Relaxed structures from a DFT study of a Si dangling bond (backed by three Si, a model of the Pb1 centre) near the interface of SiO2 on Si(001) (model 2)

They can include metastable forms and reference structures, such as a clean host or a free molecule. Learned potentials proposed many of the starting structures, and made any amorphous part.

A periodic cell (H5O84Si167, charge +1), relaxed in HSE06:
256
Lattice="12.1738 0 0 0 12.1738 0 0.0833 -0.0539 29.9199" pbc="T T T"
Si 8.928 6.873 0.214
Si 7.011 10.742 0.551
Si 4.083 5.252 0.672
O 7.759 7.894 0.656
Si 0.948 0.418 0.835
O 8.489 5.505 0.931
Si 10.031 2.984 1.113
O 3.881 6.801 1.079
H 3.519 1.211 1.177
Si 4.903 1.747 1.236
Si 12.163 4.059 1.247
O 2.039 11.424 1.17
Si 10.907 11.671 1.237
Si 10.957 7.621 1.35
Si 7.282 8.829 1.941
O 2.987 9.097 1.9
Si 6.152 0.049 2.222
Si 8.685 4.546 2.249
Si 1.137 2.327 2.323
Si 4.724 3.752 2.367
Si 3.552 7.655 2.424
Si 11.077 9.684 2.42
Si 9.923 1.134 2.513
Si 12.099 6.008 2.52
Si 2.534 10.566 2.466
Si 5.588 7.996 3.53
Si 7.93 0.642 3.644
Si 6.712 4.244 3.559
Si 9.06 9.118 3.565
Si 4.37 11.492 3.626
Si 2.964 2.998 3.692
Si 1.827 6.677 3.74
Si 10.22 5.447 3.825
Si 0.672 10.217 3.849
Si 11.653 1.8 3.889
Si 6.133 6.114 4.906
Si 3.686 1.155 4.981
Si 7.308 2.455 5.005
Si 4.946 9.71 5.027
Si 8.532 10.964 4.986
Si 2.403 4.824 5.069
Si 9.645 7.339 5.057
Si 0.057 12.097 5.141
Si 10.984 3.647 5.159
Si 1.23 8.423 5.191
Si 4.301 5.47 6.32
Si 1.907 0.553 6.421
Si 5.491 1.815 6.36
Si 9.113 3.032 6.423
Si 7.857 6.693 6.412
Si 11.508 7.878 6.443
Si 3.116 9.088 6.416
Si 6.735 10.335 6.387
Si 10.346 11.521 6.401
Si 0.622 4.268 6.492
Si 6.12 -0.006 7.726
Si 9.749 1.184 7.75
Si 4.891 3.648 7.721
Si 1.257 2.389 7.768
Si 8.509 4.865 7.767
Si 12.147 6.081 7.825
Si 3.688 7.263 7.751
Si 7.289 8.522 7.771
Si 10.944 9.719 7.787
Si 2.493 10.913 7.779
Si 7.934 0.578 9.102
Si 11.592 1.767 9.109
Si 3.075 3.03 9.111
Si 6.696 4.242 9.125
Si 1.84 6.709 9.122
Si 5.473 7.911 9.132
Si 9.115 9.111 9.126
Si 0.63 10.324 9.113
Si 4.312 11.559 9.111
Si 10.324 5.454 9.157
Si 3.682 1.195 10.48
Si 7.299 2.381 10.457
Si 10.952 3.588 10.454
Si 2.45 4.867 10.451
Si 6.11 6.094 10.471
Si 9.734 7.31 10.489
Si 1.233 8.529 10.505
Si 4.881 9.751 10.487
Si 8.538 10.942 10.484
Si 0.03 12.126 10.503
Si 9.127 2.95 11.802
Si 0.608 4.242 11.775
Si 4.282 5.479 11.806
Si 7.918 6.726 11.847
Si 11.552 7.935 11.848
Si 6.705 10.369 11.832
Si 1.871 0.559 11.86
Si 5.495 1.785 11.856
Si 3.053 9.184 11.857
Si 10.373 11.497 11.862
Si 1.258 2.435 13.121
Si 8.51 4.815 13.075
Si 12.129 6.062 13.114
Si 3.697 7.333 13.126
Si 9.721 1.128 13.198
Si 4.915 3.653 13.159
Si 7.361 8.602 13.205
Si 10.989 9.719 13.313
Si 2.439 10.942 13.336
Si 6.042 12.124 13.255
Si 11.608 1.79 14.431
Si 10.28 5.415 14.445
Si 1.807 6.737 14.355
Si 3.091 3.035 14.475
Si 6.752 4.259 14.51
Si 5.526 7.963 14.492
Si 7.882 0.513 14.584
Si 9.141 9.167 14.688
Si 4.272 11.501 14.737
Si 0.609 10.347 14.752
Si 2.553 4.981 15.659
Si 7.411 2.437 15.835
Si 10.978 3.591 15.76
Si 6.365 6.203 15.783
Si 9.409 7.108 15.838
Si 3.669 1.286 15.942
Si 1.164 8.344 15.948
Si 12.162 0.147 15.998
Si 4.866 9.569 16.098
Si 8.495 10.983 16.144
O 7.878 6.651 16.398
Si 0.621 4.483 16.917
Si 4.235 6.037 16.986
Si 11.488 7.283 17.099
Si 10.113 0.275 17.223
Si 5.569 1.992 17.173
Si 9.359 2.597 17.172
Si 1.798 0.926 17.329
Si 3.215 8.217 17.259
Si 6.747 9.973 17.53
O 12.125 5.849 17.552
O 5.328 3.352 18.028
O 6.011 0.862 18.241
H 2.17 11.975 18.221
Si 1.471 3.021 18.492
O 11.329 8.063 18.503
O 9.139 3.351 18.637
Si 4.284 4.413 18.658
O 2.995 8.502 18.865
O 2.911 3.616 18.989
Si 6.025 11.625 19.011
O 9.953 10.171 19.139
Si 7.283 8.415 19.34
O 8.834 7.875 19.407
Si 10.515 11.666 19.383
O 6.257 7.148 19.486
Si 10.253 8.648 19.528
O 4.544 11.387 19.63
O 0.506 2.982 19.791
O 12.08 11.72 19.845
O 4.888 4.95 20.055
Si 8.923 3.216 20.241
O 7.081 11.713 20.238
O 7.924 1.986 20.529
Si 2.937 8.322 20.474
O 9.664 0.069 20.634
Si 5.383 6.374 20.627
H 7.063 9.235 20.553
O 2.34 0.035 20.809
O 10.345 2.929 20.946
O 1.443 7.906 20.927
Si 8.141 0.465 21.018
O 8.248 4.5 20.97
O 4.07 7.266 20.974
O 10.98 8.658 20.958
Si 3.658 11.268 20.969
Si 0.762 -0.039 21.169
Si 11.927 2.796 21.196
O 3.234 9.734 21.176
Si 12.203 7.918 21.71
O 0.196 1.35 21.758
O 11.723 6.385 21.82
O 6.308 6 21.911
O 4.545 11.682 22.245
O 0.154 3.881 22.308
Si 7.33 4.79 22.285
O 0.626 11.018 22.3
H 7.959 0.315 22.464
O 6.563 3.427 22.737
Si 12.002 5.306 22.97
O 0.121 8.654 23.16
O 8.221 5.216 23.577
Si 12.214 10.223 23.553
O 4.964 1.562 23.731
Si 4.6 -0.002 23.773
O 1.097 5.839 23.798
O 10.701 10.744 23.811
O 10.782 5.298 24.009
Si 6.081 2.656 24.075
O 3.154 11.919 24.451
Si 9.398 4.791 24.605
O 5.719 11.4 24.633
O 9.532 3.183 24.748
O 7.299 1.898 24.844
O 8.207 10.61 24.808
O 0.958 10.501 24.863
O 5.403 3.747 25.046
O 5.578 6.357 24.965
O 6.302 8.877 24.972
Si 9.717 11.101 25.038
O 3.183 5.271 25.077
O 9.621 0.542 25.226
Si 1.598 5.424 25.255
Si 8.805 1.926 25.444
Si 6.718 10.385 25.361
Si 4.703 5.109 25.497
Si 2.362 10.996 25.501
O 0.949 3.977 25.629
Si 6.014 7.601 25.895
O 3.269 9.727 25.93
O 9.168 5.468 26.067
O 1.208 6.58 26.333
O 10.32 10.221 26.256
O 2.831 2.45 26.724
Si 1.309 2.959 26.838
O 7.336 7.237 26.753
O 0.385 1.608 26.908
O 4.819 7.909 26.937
O 2.087 11.792 26.876
O 8.752 2.224 27.032
O 6.651 10.533 26.994
O 4.721 5.147 27.115
H 3.571 2.759 27.251
Si 8.243 6.012 27.268
Si 3.706 9.001 27.311
O 12 8.546 27.605
Si 11.11 9.918 27.613
Si 0.876 0.267 27.704
Si 1.056 7.462 27.679
O 7.286 4.799 27.774
O 11.979 11.249 27.926
O 2.412 8.299 27.976
O 5.4 2.909 28.095
O 1.034 3.839 28.156
Si 5.75 4.497 28.152
O 5.487 0.281 28.289
O 4.409 10.041 28.349
Si 5.817 10.859 28.365
O 9.244 0.157 28.525
Si 8.844 1.724 28.544
O 9.116 6.562 28.538
O 9.975 9.798 28.79
O 0.837 6.399 28.914
Si 5.835 1.667 29.049
O 1.288 0.762 29.197
O 7.426 1.827 29.305
O 9.845 2.637 29.427
Si 1.25 4.862 29.359
O 5.452 5.111 29.607
Si 9.356 11.1 29.601
O 2.822 4.768 29.791

A periodic cell (H5O84Si167, net moment 1 μB), relaxed in HSE06:
256
Lattice="12.1738 0 0 0 12.1738 0 0.0833 -0.0539 29.9199" pbc="T T T"
Si 9.01 6.907 0.238
Si 7.025 10.742 0.562
Si 4.098 5.248 0.688
O 7.807 7.91 0.677
Si 0.939 0.41 0.842
O 8.535 5.532 0.944
Si 10.049 3.001 1.12
O 3.889 6.797 1.089
Si 11.103 7.679 1.116
H 3.523 1.219 1.176
Si 4.909 1.75 1.249
O 2.045 11.425 1.168
Si 0.008 4.085 1.259
Si 10.916 11.647 1.271
O 2.995 9.099 1.902
Si 7.312 8.833 1.955
Si 6.152 0.046 2.233
Si 1.132 2.328 2.321
Si 8.718 4.574 2.259
Si 4.736 3.753 2.385
Si 3.545 7.652 2.433
Si 11.029 9.63 2.418
Si 9.924 1.139 2.506
Si 12.042 6.054 2.494
Si 2.52 10.56 2.47
Si 5.59 8.002 3.527
Si 6.731 4.258 3.56
Si 9.062 9.168 3.595
Si 4.358 11.491 3.629
Si 7.932 0.65 3.653
Si 2.958 2.999 3.693
Si 1.793 6.673 3.713
Si 10.258 5.448 3.841
Si 0.638 10.205 3.825
Si 11.647 1.806 3.893
Si 6.13 6.121 4.907
Si 3.679 1.157 4.984
Si 7.306 2.464 5.007
Si 9.642 7.348 5.047
Si 4.94 9.711 5.031
Si 8.504 10.972 5.009
Si 2.388 4.834 5.057
Si 0.045 12.089 5.128
Si 10.966 3.645 5.172
Si 1.221 8.422 5.176
Si 4.289 5.474 6.312
Si 1.892 0.551 6.416
Si 5.485 1.819 6.36
Si 9.108 3.023 6.437
Si 7.859 6.702 6.407
Si 11.5 7.88 6.438
Si 3.102 9.088 6.409
Si 6.715 10.35 6.404
Si 10.335 11.527 6.403
Si 0.614 4.265 6.49
Si 6.101 0.001 7.738
Si 4.882 3.654 7.717
Si 3.679 7.265 7.747
Si 9.739 1.18 7.762
Si 1.25 2.389 7.766
Si 8.501 4.869 7.765
Si 12.142 6.083 7.82
Si 7.28 8.524 7.77
Si 10.938 9.72 7.783
Si 2.483 10.914 7.776
Si 7.923 0.576 9.11
Si 11.586 1.77 9.112
Si 3.067 3.031 9.111
Si 6.688 4.246 9.122
Si 1.833 6.71 9.12
Si 5.464 7.912 9.13
Si 9.109 9.114 9.124
Si 0.621 10.326 9.112
Si 4.295 11.565 9.116
Si 10.318 5.456 9.153
Si 2.443 4.868 10.45
Si 3.671 1.198 10.485
Si 7.29 2.384 10.457
Si 10.945 3.591 10.455
Si 6.1 6.095 10.471
Si 9.727 7.312 10.487
Si 1.226 8.53 10.502
Si 4.87 9.752 10.485
Si 8.528 10.94 10.487
Si 12.196 12.128 10.504
Si 9.119 2.953 11.802
Si 0.601 4.245 11.776
Si 4.274 5.479 11.807
Si 7.91 6.726 11.845
Si 11.545 7.936 11.846
Si 6.695 10.366 11.833
Si 1.861 0.561 11.864
Si 5.487 1.787 11.857
Si 3.045 9.184 11.858
Si 10.365 11.498 11.862
Si 1.249 2.438 13.123
Si 8.502 4.817 13.076
Si 12.123 6.064 13.115
Si 3.689 7.333 13.127
Si 9.713 1.129 13.198
Si 4.907 3.654 13.16
Si 7.352 8.6 13.206
Si 10.982 9.72 13.313
Si 2.432 10.942 13.338
Si 6.034 12.123 13.255
Si 11.599 1.791 14.432
Si 10.272 5.417 14.446
Si 1.8 6.737 14.358
Si 3.083 3.035 14.476
Si 6.745 4.26 14.511
Si 5.519 7.961 14.494
Si 7.874 0.512 14.584
Si 9.134 9.166 14.688
Si 4.266 11.499 14.738
Si 0.602 10.346 14.754
Si 2.545 4.981 15.661
Si 7.402 2.436 15.836
Si 10.97 3.592 15.761
Si 6.359 6.202 15.785
Si 9.402 7.109 15.84
Si 3.663 1.286 15.942
Si 12.154 0.147 15.999
Si 1.157 8.344 15.952
Si 4.859 9.567 16.1
Si 8.489 10.983 16.143
O 7.871 6.651 16.404
Si 0.613 4.483 16.918
Si 4.228 6.036 16.989
Si 11.482 7.282 17.1
Si 10.106 0.275 17.225
Si 5.562 1.99 17.174
Si 9.35 2.597 17.172
Si 1.791 0.926 17.328
Si 3.209 8.215 17.264
Si 6.742 9.97 17.53
O 12.117 5.848 17.557
O 5.319 3.347 18.035
O 6.003 0.858 18.242
H 2.162 11.977 18.224
Si 1.464 3.02 18.491
O 11.324 8.06 18.508
O 9.129 3.354 18.636
Si 4.276 4.412 18.66
O 2.991 8.498 18.872
O 2.902 3.617 18.994
Si 6.019 11.621 19.01
O 9.949 10.169 19.143
Si 7.278 8.414 19.343
O 8.831 7.875 19.416
Si 10.508 11.665 19.384
O 6.256 7.144 19.491
Si 10.251 8.646 19.534
O 4.539 11.381 19.63
O 0.5 2.975 19.791
O 12.073 11.718 19.847
O 4.882 4.948 20.058
Si 8.915 3.212 20.239
O 7.074 11.71 20.239
O 7.914 1.983 20.523
Si 2.936 8.319 20.481
O 9.656 0.066 20.635
Si 5.382 6.369 20.633
H 7.056 9.233 20.555
O 2.336 0.03 20.807
O 10.336 2.911 20.939
O 1.442 7.903 20.937
Si 8.133 0.464 21.019
O 8.249 4.497 20.973
O 4.071 7.264 20.98
O 10.98 8.658 20.962
Si 3.656 11.267 20.972
Si 11.918 2.788 21.195
O 3.235 9.732 21.182
Si 0.758 12.129 21.171
Si 12.2 7.916 21.72
O 0.193 1.345 21.759
O 11.716 6.385 21.825
O 6.31 5.993 21.914
O 4.545 11.688 22.243
O 0.136 3.877 22.304
Si 7.336 4.787 22.294
O 0.627 11.009 22.298
H 7.951 0.318 22.464
O 6.576 3.422 22.744
Si 11.999 5.301 22.973
O 0.119 8.653 23.167
O 8.231 5.22 23.578
Si 12.217 10.224 23.561
O 4.976 1.561 23.732
Si 4.606 -0.002 23.775
O 1.111 5.821 23.778
O 10.706 10.751 23.811
O 10.787 5.3 24.019
Si 6.093 2.654 24.086
O 3.159 11.922 24.449
Si 9.4 4.794 24.62
O 5.725 11.393 24.625
O 9.533 3.183 24.748
O 8.21 10.614 24.805
O 7.309 1.891 24.851
O 0.97 10.506 24.863
O 5.579 6.356 24.968
O 6.311 8.874 24.976
Si 9.722 11.1 25.045
O 5.42 3.748 25.051
O 3.193 5.259 25.062
O 9.63 0.542 25.23
Si 1.61 5.426 25.245
Si 6.724 10.383 25.367
Si 8.814 1.926 25.456
Si 4.708 5.105 25.506
Si 2.375 10.997 25.506
O 0.946 3.989 25.637
Si 6.02 7.598 25.901
O 3.287 9.73 25.922
O 9.167 5.468 26.076
O 10.326 10.209 26.248
O 1.227 6.613 26.285
O 2.868 2.476 26.627
Si 1.339 2.946 26.818
O 7.341 7.233 26.753
O 0.414 1.595 26.887
O 4.823 7.909 26.938
O 2.109 11.789 26.883
O 8.766 2.228 27.039
O 6.655 10.54 26.995
O 4.719 5.147 27.12
H 3.585 2.678 27.233
Si 8.245 6.011 27.29
Si 3.714 9.006 27.311
O 12.006 8.535 27.58
Si 11.115 9.905 27.612
Si 0.885 0.258 27.705
Si 1.068 7.456 27.66
O 7.28 4.791 27.763
O 11.991 11.239 27.901
O 2.414 8.31 27.963
O 5.393 2.905 28.102
O 1.102 3.777 28.167
Si 5.748 4.493 28.16
O 5.495 0.284 28.295
O 4.419 10.046 28.346
Si 5.83 10.862 28.378
O 9.259 0.169 28.535
O 9.109 6.561 28.548
Si 8.856 1.734 28.558
O 0.89 6.347 28.845
O 9.976 9.812 28.779
Si 5.842 1.669 29.062
O 1.285 0.752 29.197
O 7.432 1.838 29.305
O 9.852 2.656 29.432
Si 1.28 4.83 29.355
O 5.464 5.112 29.614
Si 9.377 11.11 29.614
O 2.849 4.746 29.804

A periodic cell (H5O84Si167, charge -1), relaxed in HSE06:
256
Lattice="12.1738 0 0 0 12.1738 0 0.0833 -0.0539 29.9199" pbc="T T T"
Si 9.128 6.956 0.283
Si 7.035 10.739 0.568
Si 4.105 5.249 0.704
O 7.868 7.93 0.695
Si 0.916 0.4 0.848
Si 11.317 7.776 0.867
O 8.592 5.57 0.962
Si 10.061 3.02 1.126
O 3.89 6.798 1.1
H 3.523 1.229 1.173
O 2.05 11.442 1.179
Si 4.91 1.754 1.261
Si 0.005 4.137 1.277
Si 10.914 11.602 1.313
O 3.006 9.109 1.909
Si 7.34 8.832 1.964
Si 6.146 0.042 2.239
Si 1.111 2.346 2.309
Si 8.741 4.602 2.265
Si 4.739 3.756 2.402
Si 11.977 6.16 2.439
Si 3.531 7.653 2.443
Si 11.012 9.534 2.402
Si 9.922 1.139 2.493
Si 2.5 10.559 2.476
Si 5.588 8.005 3.522
Si 6.742 4.272 3.559
Si 9.067 9.189 3.617
Si 4.345 11.492 3.633
Si 7.932 0.656 3.653
Si 2.941 3.002 3.689
Si 1.75 6.675 3.687
Si 10.284 5.462 3.845
Si 0.598 10.195 3.806
Si 11.637 1.812 3.891
Si 6.123 6.128 4.909
Si 3.669 1.162 4.983
Si 7.303 2.472 5.003
Si 2.371 4.847 5.042
Si 9.634 7.353 5.049
Si 4.935 9.711 5.032
Si 8.488 10.979 5.02
Si 0.035 12.086 5.114
Si 10.956 3.651 5.173
Si 1.214 8.427 5.165
Si 4.275 5.479 6.303
Si 1.878 0.552 6.409
Si 5.478 1.827 6.356
Si 9.104 3.024 6.439
Si 7.854 6.707 6.409
Si 11.495 7.884 6.434
Si 3.091 9.091 6.404
Si 6.701 10.361 6.412
Si 10.327 11.533 6.402
Si 0.608 4.267 6.487
Si 6.085 0.009 7.743
Si 4.87 3.66 7.713
Si 3.67 7.269 7.743
Si 9.73 1.182 7.765
Si 1.242 2.391 7.763
Si 8.492 4.872 7.764
Si 12.136 6.087 7.816
Si 7.27 8.529 7.771
Si 10.931 9.724 7.78
Si 2.473 10.916 7.772
Si 7.913 0.577 9.111
Si 11.578 1.774 9.112
Si 3.058 3.032 9.109
Si 6.678 4.248 9.12
Si 1.825 6.712 9.118
Si 5.454 7.915 9.129
Si 9.101 9.117 9.122
Si 0.613 10.33 9.111
Si 4.28 11.571 9.118
Si 10.312 5.459 9.151
Si 2.434 4.87 10.448
Si 3.659 1.202 10.488
Si 7.28 2.386 10.457
Si 10.937 3.595 10.455
Si 6.091 6.098 10.47
Si 9.718 7.314 10.485
Si 1.217 8.533 10.501
Si 4.859 9.755 10.484
Si 8.518 10.941 10.488
Si 12.188 12.131 10.504
Si 9.11 2.955 11.801
Si 0.593 4.248 11.776
Si 4.266 5.48 11.806
Si 7.902 6.728 11.844
Si 11.536 7.937 11.846
Si 6.685 10.366 11.833
Si 1.85 0.564 11.867
Si 5.478 1.788 11.858
Si 3.035 9.185 11.858
Si 10.356 11.5 11.862
Si 1.239 2.44 13.126
Si 8.494 4.818 13.077
Si 12.115 6.067 13.117
Si 3.68 7.334 13.128
Si 9.703 1.131 13.198
Si 4.898 3.655 13.161
Si 7.342 8.601 13.206
Si 10.974 9.721 13.314
Si 2.422 10.943 13.339
Si 6.025 12.123 13.255
Si 11.589 1.792 14.434
Si 10.264 5.418 14.447
Si 1.793 6.737 14.361
Si 3.074 3.036 14.478
Si 6.737 4.259 14.512
Si 5.509 7.959 14.496
Si 7.865 0.512 14.584
Si 9.126 9.165 14.687
Si 4.257 11.498 14.74
Si 0.593 10.346 14.756
Si 2.536 4.98 15.666
Si 7.392 2.435 15.837
Si 10.961 3.593 15.764
Si 6.351 6.201 15.787
Si 9.393 7.109 15.841
Si 3.654 1.286 15.943
Si 12.145 0.148 16.001
Si 1.151 8.344 15.956
Si 4.851 9.565 16.104
Si 8.48 10.982 16.143
O 7.863 6.652 16.409
Si 0.604 4.483 16.923
Si 4.221 6.033 16.992
Si 11.475 7.283 17.1
Si 10.096 0.273 17.228
Si 5.552 1.987 17.176
Si 9.34 2.597 17.171
Si 1.783 0.928 17.329
Si 3.202 8.212 17.271
Si 6.737 9.965 17.532
O 12.108 5.849 17.563
O 5.311 3.341 18.043
O 5.991 0.852 18.242
H 2.153 11.981 18.227
Si 1.458 3.02 18.495
O 11.321 8.064 18.507
O 9.114 3.359 18.633
Si 4.271 4.412 18.665
O 2.985 8.489 18.882
O 2.895 3.619 19
Si 6.01 11.615 19.01
O 9.937 10.163 19.155
Si 7.277 8.41 19.346
O 8.829 7.867 19.42
Si 10.495 11.661 19.387
O 6.255 7.14 19.499
Si 10.248 8.64 19.539
O 4.53 11.372 19.629
O 0.497 2.97 19.798
O 12.061 11.711 19.847
O 4.879 4.946 20.063
Si 8.905 3.207 20.236
O 7.062 11.707 20.242
O 7.899 1.981 20.513
Si 2.933 8.311 20.492
O 9.642 0.064 20.636
Si 5.384 6.363 20.642
H 7.059 9.23 20.558
O 2.328 0.021 20.8
O 10.326 2.885 20.924
O 1.441 7.894 20.949
Si 8.119 0.465 21.019
O 8.254 4.494 20.979
O 4.072 7.259 20.988
O 10.98 8.645 20.966
Si 3.65 11.263 20.975
Si 11.905 2.773 21.195
O 3.234 9.726 21.189
Si 0.751 12.116 21.169
Si 12.197 7.906 21.733
O 0.184 1.331 21.758
O 11.712 6.375 21.838
O 6.315 5.986 21.919
O 4.537 11.697 22.24
O 0.102 3.859 22.309
Si 7.348 4.786 22.308
O 0.627 10.991 22.29
H 7.938 0.326 22.465
O 6.593 3.418 22.753
Si 11.998 5.288 22.985
O 0.114 8.648 23.176
O 8.25 5.226 23.581
Si 12.218 10.222 23.567
O 4.989 1.559 23.733
Si 4.607 -0.001 23.778
O 1.14 5.777 23.753
O 10.71 10.76 23.804
O 10.799 5.304 24.046
Si 6.108 2.648 24.097
O 3.16 11.926 24.449
Si 9.406 4.804 24.647
O 5.723 11.379 24.615
O 9.533 3.192 24.764
O 8.209 10.635 24.79
O 7.322 1.878 24.853
O 0.979 10.51 24.857
O 3.222 5.252 25.047
O 5.609 6.352 24.985
O 6.333 8.869 24.988
Si 9.724 11.104 25.044
O 5.446 3.746 25.06
O 9.645 0.548 25.231
Si 1.64 5.434 25.238
Si 6.73 10.385 25.371
Si 8.824 1.926 25.471
Si 4.73 5.102 25.518
Si 2.385 10.993 25.51
O 0.965 4.017 25.681
Si 6.04 7.596 25.922
O 3.302 9.726 25.909
O 9.165 5.481 26.094
O 1.268 6.674 26.206
O 10.317 10.195 26.232
O 2.905 2.481 26.558
Si 1.375 2.925 26.816
O 7.352 7.241 26.784
O 0.446 1.574 26.854
O 4.826 7.908 26.938
O 2.128 11.775 26.892
O 6.662 10.556 26.993
O 8.767 2.222 27.051
O 4.731 5.143 27.13
H 3.611 2.618 27.196
Si 8.265 6.026 27.336
Si 3.717 9.007 27.31
O 12.008 8.523 27.503
Si 1.076 7.454 27.624
Si 11.115 9.886 27.597
Si 0.887 0.241 27.7
O 7.29 4.797 27.779
O 11.991 11.224 27.862
O 2.411 8.321 27.954
O 5.41 2.906 28.111
O 1.167 3.665 28.215
Si 5.76 4.496 28.178
O 5.5 0.289 28.303
O 4.426 10.051 28.335
Si 5.838 10.866 28.387
O 9.284 0.179 28.553
Si 8.868 1.738 28.576
O 9.133 6.57 28.576
O 0.941 6.258 28.712
O 9.97 9.819 28.754
Si 5.851 1.671 29.077
O 1.262 0.73 29.195
O 7.441 1.833 29.319
Si 1.3 4.793 29.346
O 9.856 2.678 29.434
O 5.471 5.114 29.629
Si 9.397 11.106 29.622
O 2.864 4.731 29.82
